Relaxed structures from a DFT study of the intrinsic stacking fault on (111) in a random fcc Cu0.917Ag0.083 alloy

They can include metastable forms and reference structures, such as a clean host or a free molecule. Learned potentials proposed many of the starting structures, and made any amorphous part.

The alloy (Ag6Cu66), relaxed in r2SCAN:
72
Lattice="7.6986 -4.4448 0 0 8.8896 0 1.2831 0.7408 12.5899" pbc="T T T"
Cu 7.666 -1.546 1.046
Cu 1.248 0.738 1.011
Cu 3.884 0.742 0.997
Cu 2.572 2.968 1
Ag 1.265 5.214 1.032
Cu 3.889 5.209 1.035
Cu 5.135 -1.509 1.058
Cu 6.367 0.694 1.104
Cu 5.11 2.979 1.089
Cu 7.677 3.031 1.1
Cu 6.395 5.172 1.052
Cu 2.597 7.479 1.053
Cu 7.634 -2.989 3.148
Cu 3.892 -0.767 3.126
Cu 6.413 -0.762 3.136
Ag 2.563 1.486 3.138
Cu 5.187 1.488 3.139
Cu 1.202 3.699 3.146
Cu 3.889 3.762 3.087
Cu 2.595 5.996 3.147
Cu 1.245 8.104 3.141
Cu 7.673 1.488 3.207
Cu 6.406 3.703 3.162
Cu 5.132 5.932 3.151
Cu 6.424 -2.218 5.236
Cu 2.518 -0.078 5.216
Cu 5.159 -0.011 5.171
Cu 7.65 -0.016 5.241
Cu 3.929 2.236 5.215
Ag 2.573 4.442 5.24
Cu 7.69 4.434 5.237
Cu 5.195 4.477 5.229
Cu 1.237 2.171 5.302
Cu 6.416 2.227 5.255
Cu 1.235 6.687 5.257
Cu 3.891 6.719 5.254
Cu 5.18 -1.514 7.333
Cu 7.708 -1.485 7.344
Cu 1.213 0.721 7.34
Ag 3.818 0.71 7.292
Cu 6.475 0.721 7.291
Cu 5.146 3.048 7.292
Cu 7.681 2.957 7.338
Cu 6.427 5.21 7.318
Cu 2.531 7.328 7.327
Cu 2.544 2.975 7.401
Cu 1.269 5.176 7.371
Cu 3.885 5.215 7.379
Cu 7.702 -2.967 9.441
Cu 6.454 -0.792 9.432
Cu 7.77 1.445 9.387
Cu 1.279 3.68 9.443
Cu 3.821 3.755 9.433
Cu 6.426 3.796 9.381
Cu 2.564 5.923 9.443
Cu 5.146 5.94 9.431
Cu 1.314 8.159 9.379
Cu 3.85 -0.812 9.452
Cu 2.505 1.484 9.482
Ag 5.179 1.51 9.479
Cu 5.132 -1.473 11.541
Cu 7.701 -1.511 11.544
Cu 1.29 0.78 11.544
Ag 7.694 2.942 11.536
Cu 2.574 2.967 11.534
Cu 1.29 5.098 11.494
Cu 3.87 5.205 11.484
Cu 6.391 5.237 11.538
Cu 2.613 7.46 11.493
Cu 6.435 0.644 11.591
Cu 3.83 0.744 11.578
Cu 5.083 3.026 11.58

The alloy (Ag6Cu66), relaxed in r2SCAN:
72
Lattice="7.6987 -4.4449 0 0 8.8897 0 -1.2831 0.7408 12.5917" pbc="T T T"
Cu 6.338 -0.676 1
Cu 1.352 3.758 1.011
Cu 5.069 5.936 1.049
Cu 0.005 5.971 1.016
Cu 3.849 -0.737 1.065
Ag 0 1.547 1.131
Cu 2.621 1.48 1.063
Cu 5.124 1.486 1.076
Cu 3.846 3.694 1.053
Cu 6.368 3.655 1.09
Cu 2.574 5.924 1.066
Cu 1.351 8.099 1.101
Ag -0.015 4.428 3.14
Cu 2.613 4.437 3.143
Cu 5.111 4.435 3.099
Cu 6.302 -2.205 3.176
Cu 2.571 0.011 3.16
Cu 5.057 0.027 3.167
Cu 1.342 2.187 3.245
Cu 3.848 2.231 3.159
Cu 6.389 2.257 3.173
Cu 1.323 6.678 3.164
Cu 3.829 6.677 3.151
Cu 0.044 8.817 3.168
Cu 2.578 -1.45 5.219
Cu 5.107 2.911 5.232
Cu 3.827 5.178 5.187
Cu 5.093 -1.417 5.257
Cu 1.339 0.732 5.277
Cu 3.835 0.766 5.263
Cu 6.38 0.753 5.3
Cu 0.014 2.976 5.326
Cu 2.557 2.969 5.258
Cu 1.29 5.163 5.264
Ag 6.428 5.161 5.254
Cu 0.047 7.325 5.256
Cu 5.177 -2.868 7.34
Cu 1.274 -0.711 7.334
Cu 3.844 3.625 7.263
Cu 6.457 3.625 7.339
Cu 3.87 -0.668 7.355
Cu 6.418 -0.716 7.354
Cu 0.022 1.481 7.413
Cu 2.555 1.476 7.358
Cu 5.128 1.488 7.368
Cu 1.26 3.648 7.383
Cu -0.033 5.903 7.367
Ag 2.591 5.919 7.378
Cu 6.445 -2.134 9.423
Cu 0.071 -0.034 9.411
Cu 2.565 -0.013 9.437
Cu 5.139 0.024 9.444
Cu 3.805 2.159 9.439
Ag 5.077 4.432 9.376
Cu 0.001 4.459 9.445
Cu 3.851 -2.144 9.508
Cu 1.281 2.193 9.472
Cu 6.434 2.179 9.467
Cu 2.486 4.39 9.506
Cu 1.266 6.673 9.494
Ag 6.448 -3.719 11.548
Cu 5.097 -1.421 11.518
Cu 3.835 0.738 11.528
Cu 6.423 0.727 11.548
Cu 0.073 3.027 11.514
Cu 2.555 -1.465 11.56
Cu 1.351 0.741 11.556
Cu 5.098 2.879 11.569
Cu 2.584 2.959 11.559
Cu 1.294 5.2 11.55
Cu 3.783 5.206 11.59
Cu 0.031 7.352 11.552

The alloy (Ag6Cu66), relaxed in r2SCAN:
72
Lattice="7.6987 -4.4449 0 0 8.8897 0 0 -1.4816 12.5959" pbc="T T T"
Cu 2.607 -1.535 1.041
Cu 7.658 -1.43 1.014
Cu 3.935 0.744 1.049
Cu 6.417 0.721 1.042
Cu 2.639 3.035 1.018
Cu 5.149 2.979 1.038
Cu 6.347 -3.669 1.095
Cu 5.126 -1.471 1.052
Ag 1.349 0.735 1.051
Cu 7.68 2.877 1.077
Cu 1.287 5.163 1.058
Cu 3.852 5.205 1.067
Cu 7.633 -4.468 3.139
Cu 3.883 2.215 3.131
Cu 6.371 2.203 3.098
Cu 1.329 6.654 3.101
Cu 3.868 -2.217 3.156
Cu 6.356 -2.193 3.163
Cu 2.608 -0.061 3.213
Cu 5.125 -0.002 3.154
Cu 7.665 0.079 3.159
Ag 1.266 2.282 3.219
Cu 5.129 4.443 3.157
Cu 2.618 4.499 3.155
Cu 6.397 -3.64 5.243
Cu 3.828 0.742 5.241
Cu 6.379 0.688 5.234
Cu 5.108 2.953 5.196
Cu 1.335 5.109 5.239
Cu 3.875 5.215 5.229
Ag 0.016 7.375 5.235
Cu 2.623 -1.497 5.262
Cu 5.12 -1.46 5.266
Cu 7.652 -1.45 5.332
Cu 1.301 0.749 5.326
Cu 2.592 2.957 5.298
Cu 5.108 1.395 7.255
Cu 6.466 3.797 7.324
Cu 0.036 5.847 7.325
Cu 2.555 5.953 7.325
Cu 5.166 -2.893 7.353
Cu 3.832 -0.751 7.351
Cu 1.303 -0.745 7.399
Cu 6.404 -0.73 7.386
Cu 2.541 1.429 7.383
Cu 0.005 1.511 7.354
Cu 1.254 3.693 7.377
Ag 3.884 3.702 7.407
Cu 3.853 -2.246 9.421
Cu 0.023 0.089 9.409
Cu 1.277 2.246 9.445
Ag 6.336 2.201 9.355
Cu 1.341 6.633 9.4
Cu 6.424 -2.202 9.457
Cu 5.073 -0.073 9.45
Cu 2.55 -0.027 9.463
Cu 3.751 2.165 9.524
Cu 0.013 4.411 9.473
Cu 2.545 4.457 9.513
Cu 5.15 4.526 9.529
Cu 2.653 -1.516 11.49
Cu 5.138 -1.506 11.538
Cu 1.317 0.828 11.503
Cu 0.003 2.973 11.544
Ag 7.675 2.96 11.517
Cu 6.402 -3.65 11.563
Cu 3.846 0.716 11.559
Cu 6.37 0.659 11.568
Cu 2.551 2.987 11.565
Cu 5.038 2.972 11.59
Cu 1.297 5.149 11.567
Cu 3.852 5.187 11.562

The alloy (Ag6Cu66), relaxed in r2SCAN:
72
Lattice="7.6987 -4.4449 0 0 8.8897 0 1.2831 0.7408 12.5833" pbc="T T T"
Cu 7.636 -1.449 0.986
Cu 3.948 0.738 1.04
Cu 2.662 3.02 0.99
Cu 1.28 5.202 1.009
Cu 2.584 7.376 1.042
Cu 5.113 -1.482 1.052
Cu 6.433 0.721 1.056
Ag 1.335 0.794 1.138
Cu 7.681 2.895 1.094
Cu 5.161 2.959 1.052
Cu 3.824 5.203 1.07
Cu 6.318 5.202 1.097
Cu 3.83 -0.733 3.14
Cu 6.345 -0.731 3.14
Cu 5.191 1.487 3.147
Ag 1.293 3.66 3.143
Cu 3.938 3.718 3.139
Cu 6.435 3.697 3.15
Cu 2.577 5.95 3.144
Cu 7.552 -2.958 3.154
Cu 2.748 1.497 3.167
Cu 7.684 1.486 3.159
Cu 5.08 5.947 3.158
Cu 1.285 8.062 3.159
Cu 5.128 -1.457 5.217
Ag 1.295 0.756 5.215
Cu 7.681 2.911 5.244
Cu 5.13 2.95 5.241
Cu 3.818 5.163 5.22
Cu 6.362 5.157 5.207
Cu 7.626 -1.433 5.298
Cu 3.927 0.738 5.26
Cu 6.426 0.749 5.259
Cu 2.627 2.996 5.309
Cu 1.278 5.211 5.294
Cu 2.613 7.356 5.253
Cu 7.737 -2.886 7.344
Cu 3.833 -0.7 7.334
Cu 6.4 3.618 7.272
Cu 1.288 3.726 7.339
Cu 1.315 8.092 7.327
Cu 6.43 -0.673 7.369
Cu 2.587 1.487 7.395
Cu 5.124 1.473 7.355
Cu 7.696 1.484 7.369
Cu 3.83 3.654 7.372
Cu 2.528 5.918 7.36
Ag 5.142 5.921 7.377
Cu 2.621 -0.02 9.409
Cu 5.131 -0.017 9.436
Cu 7.706 0.013 9.443
Cu 6.369 2.148 9.445
Cu 1.305 2.308 9.41
Ag 7.63 4.423 9.384
Cu 2.561 4.466 9.425
Cu 6.414 -2.15 9.518
Cu 3.84 2.2 9.458
Cu 5.042 4.394 9.506
Cu 1.297 6.63 9.456
Cu 3.823 6.685 9.494
Cu 7.67 -1.435 11.544
Cu 3.931 0.726 11.514
Cu 6.428 0.717 11.535
Cu 5.146 2.942 11.54
Cu 2.606 3.049 11.496
Cu 1.283 5.19 11.521
Cu 3.833 5.211 11.538
Cu 2.576 7.382 11.544
Cu 5.123 -1.478 11.558
Ag 1.276 0.754 11.551
Cu 7.668 2.881 11.574
Cu 6.318 5.194 11.594

The alloy (Ag6Cu66), relaxed in r2SCAN:
72
Lattice="7.6987 -4.4449 0 0 8.8897 0 -1.2831 0.7408 12.5938" pbc="T T T"
Cu -0.066 3.001 0.971
Cu 2.66 3.016 0.99
Cu 5.157 2.96 1.037
Cu 1.281 5.217 1
Cu 2.592 7.379 1.035
Cu 5.116 -1.48 1.053
Cu 3.936 0.744 1.051
Cu 6.43 0.733 1.058
Ag 1.336 0.794 1.108
Cu 3.833 5.199 1.071
Cu 6.328 5.209 1.083
Cu -0.012 7.35 1.084
Cu 3.853 -0.739 3.129
Cu 6.351 -0.727 3.134
Cu -0.09 1.49 3.145
Cu 5.147 1.481 3.138
Ag 1.28 3.682 3.109
Cu 3.915 3.693 3.133
Cu 6.401 3.688 3.101
Cu 2.602 5.95 3.133
Cu 2.643 1.441 3.231
Cu 5.119 5.926 3.156
Cu -0.028 5.955 3.157
Cu 1.328 8.087 3.151
Cu 3.882 -2.204 5.196
Cu 6.417 -2.151 5.227
Cu 5.136 0.005 5.237
Cu 3.866 2.197 5.24
Cu 6.38 2.174 5.239
Cu 2.598 4.42 5.224
Cu 5.086 4.442 5.239
Cu 1.302 6.604 5.206
Ag 0.009 8.883 5.246
Cu 2.634 -0.035 5.274
Cu 1.327 2.238 5.304
Cu -0.009 4.461 5.283
Cu 5.21 -2.917 7.267
Cu 6.417 -0.706 7.336
Cu 3.813 3.591 7.282
Cu 6.404 3.662 7.338
Cu -0.041 5.945 7.346
Cu 1.297 -0.727 7.395
Cu 3.899 -0.699 7.362
Cu 2.551 1.447 7.358
Cu -0.006 1.505 7.394
Cu 5.129 1.478 7.36
Cu 1.243 3.657 7.364
Ag 2.6 5.905 7.381
Cu 6.423 -2.127 9.399
Cu 0.05 -0.015 9.41
Ag 5.044 4.444 9.379
Cu -0.013 4.477 9.424
Cu 3.848 -2.141 9.518
Cu 2.575 -0.016 9.452
Cu 5.138 0.026 9.451
Cu 1.267 2.2 9.456
Cu 3.8 2.152 9.453
Cu 6.424 2.2 9.456
Cu 2.46 4.389 9.515
Cu 1.26 6.679 9.504
Ag 6.403 -3.685 11.539
Cu 5.1 -1.428 11.543
Cu 1.365 0.728 11.513
Cu 6.414 0.756 11.526
Cu 2.575 2.941 11.548
Cu 0.035 3.056 11.488
Cu 0.011 7.389 11.544
Cu 2.558 -1.477 11.568
Cu 3.861 0.725 11.552
Cu 5.1 2.889 11.573
Cu 1.264 5.212 11.55
Cu 3.748 5.198 11.595

The alloy (Ag6Cu66), relaxed in r2SCAN:
72
Lattice="7.6987 -4.4449 0 0 8.8897 0 0 -1.4816 12.5966" pbc="T T T"
Cu 2.588 -1.511 1.03
Cu 5.111 -1.477 1.044
Cu 7.623 -1.449 0.97
Cu 3.935 0.754 1.047
Cu 2.663 3.013 0.975
Cu 5.161 2.96 1.029
Cu 1.285 5.211 0.986
Cu 6.325 -3.679 1.082
Cu 6.432 0.73 1.069
Ag 1.33 0.794 1.133
Cu 7.694 2.897 1.092
Cu 3.832 5.2 1.057
Cu 5.105 -2.949 3.145
Cu 3.844 -0.73 3.118
Cu 6.341 -0.731 3.141
Cu 5.147 1.49 3.141
Ag 1.278 3.678 3.094
Cu 3.909 3.699 3.115
Cu 6.406 3.689 3.092
Cu 2.594 5.949 3.127
Cu 7.591 -2.95 3.164
Cu 1.328 -0.809 3.17
Cu 2.648 1.454 3.235
Cu 7.68 1.507 3.165
Cu 3.846 -2.179 5.186
Cu 5.112 0.016 5.223
Cu 3.856 2.239 5.246
Cu 6.398 2.171 5.224
Cu 2.571 4.43 5.218
Cu 5.108 4.445 5.172
Cu 6.368 -2.172 5.257
Ag 0.008 -0.011 5.253
Cu 2.627 0.005 5.265
Cu 7.671 -0.011 5.257
Cu 1.305 2.242 5.295
Cu 1.325 6.589 5.252
Cu 7.687 -1.505 7.344
Cu 2.558 -1.416 7.332
Cu 5.145 -1.43 7.336
Cu 6.408 0.693 7.281
Cu 2.541 2.93 7.347
Cu 5.144 2.947 7.256
Cu 1.218 5.151 7.345
Ag 3.837 5.204 7.343
Cu 0.046 7.373 7.34
Cu 6.442 -3.698 7.397
Cu 1.327 0.76 7.391
Cu 3.87 0.761 7.355
Cu 6.404 -2.219 9.445
Cu 0.029 0.064 9.414
Cu 1.267 2.238 9.441
Cu 3.767 2.225 9.439
Ag 6.363 2.187 9.398
Cu 0.009 4.394 9.446
Cu 1.37 6.642 9.399
Cu 3.863 -2.206 9.493
Cu 5.093 -0.065 9.452
Cu 2.566 -0.003 9.455
Cu 2.539 4.427 9.489
Cu 5.118 4.471 9.511
Cu 6.38 -3.663 11.537
Cu 2.649 -1.481 11.532
Cu 7.695 -1.478 11.529
Cu 3.867 0.735 11.525
Cu 1.32 0.823 11.505
Cu 2.559 2.979 11.534
Cu 1.3 5.157 11.536
Cu 5.15 -1.495 11.562
Cu 6.396 0.656 11.587
Cu 5.039 2.969 11.59
Cu 3.84 5.187 11.559
Ag 0.002 7.416 11.558

The alloy (Ag6Cu66), relaxed in r2SCAN:
72
Lattice="7.6987 -4.4449 0 0 8.8897 0 1.2831 0.7408 12.5909" pbc="T T T"
Cu 5.109 -1.478 1.046
Cu 7.617 -1.453 0.984
Cu 2.639 3.012 0.999
Cu 5.152 2.958 1.032
Cu 1.28 5.206 0.996
Cu 2.589 7.373 1.034
Cu 3.921 0.739 1.058
Cu 6.422 0.727 1.071
Ag 1.311 0.775 1.103
Cu 7.691 2.895 1.083
Cu 3.827 5.198 1.06
Cu 6.327 5.209 1.078
Cu 3.846 -0.734 3.128
Cu 6.339 -0.728 3.145
Cu 5.139 1.488 3.141
Ag 1.268 3.683 3.117
Cu 3.903 3.697 3.118
Cu 6.402 3.685 3.086
Cu 2.596 5.946 3.132
Cu 5.108 5.936 3.144
Cu 7.598 -2.957 3.156
Cu 2.633 1.449 3.225
Cu 7.673 1.51 3.162
Cu 1.329 8.078 3.157
Cu 6.379 -2.164 5.242
Cu 5.122 0.021 5.235
Cu 3.853 2.236 5.244
Cu 6.392 2.17 5.224
Cu 2.576 4.429 5.232
Cu 5.114 4.435 5.172
Ag 7.714 4.42 5.244
Cu 1.329 6.586 5.242
Cu 3.857 6.705 5.193
Cu 2.627 -0.002 5.259
Cu 7.665 0.008 5.277
Cu 1.304 2.235 5.305
Cu 7.7 -1.458 7.33
Cu 5.154 -1.407 7.331
Cu 3.855 0.746 7.33
Cu 6.413 0.744 7.343
Cu 2.552 2.923 7.346
Cu 5.152 2.906 7.278
Cu 7.732 2.886 7.332
Cu 1.25 5.162 7.343
Ag 3.871 5.192 7.348
Cu 6.454 5.263 7.33
Cu 2.556 7.447 7.312
Cu 1.307 0.745 7.395
Cu 7.692 -2.866 9.386
Cu 3.841 -0.739 9.423
Cu 6.407 -0.717 9.432
Cu 5.12 1.44 9.422
Cu 7.719 1.42 9.443
Cu 2.6 1.487 9.402
Cu 1.287 3.701 9.431
Ag 6.426 3.723 9.443
Cu 1.342 8.09 9.384
Cu 3.81 3.669 9.474
Cu 2.544 5.922 9.474
Cu 5.13 6.018 9.489
Cu 5.127 -1.461 11.549
Cu 7.649 -1.431 11.524
Ag 1.233 0.718 11.495
Cu 3.912 0.729 11.505
Cu 6.418 0.741 11.54
Cu 2.57 3.028 11.509
Cu 1.281 5.182 11.534
Cu 3.85 5.192 11.524
Cu 2.602 7.37 11.533
Cu 5.111 2.932 11.579
Cu 7.699 2.872 11.59
Cu 6.33 5.22 11.601
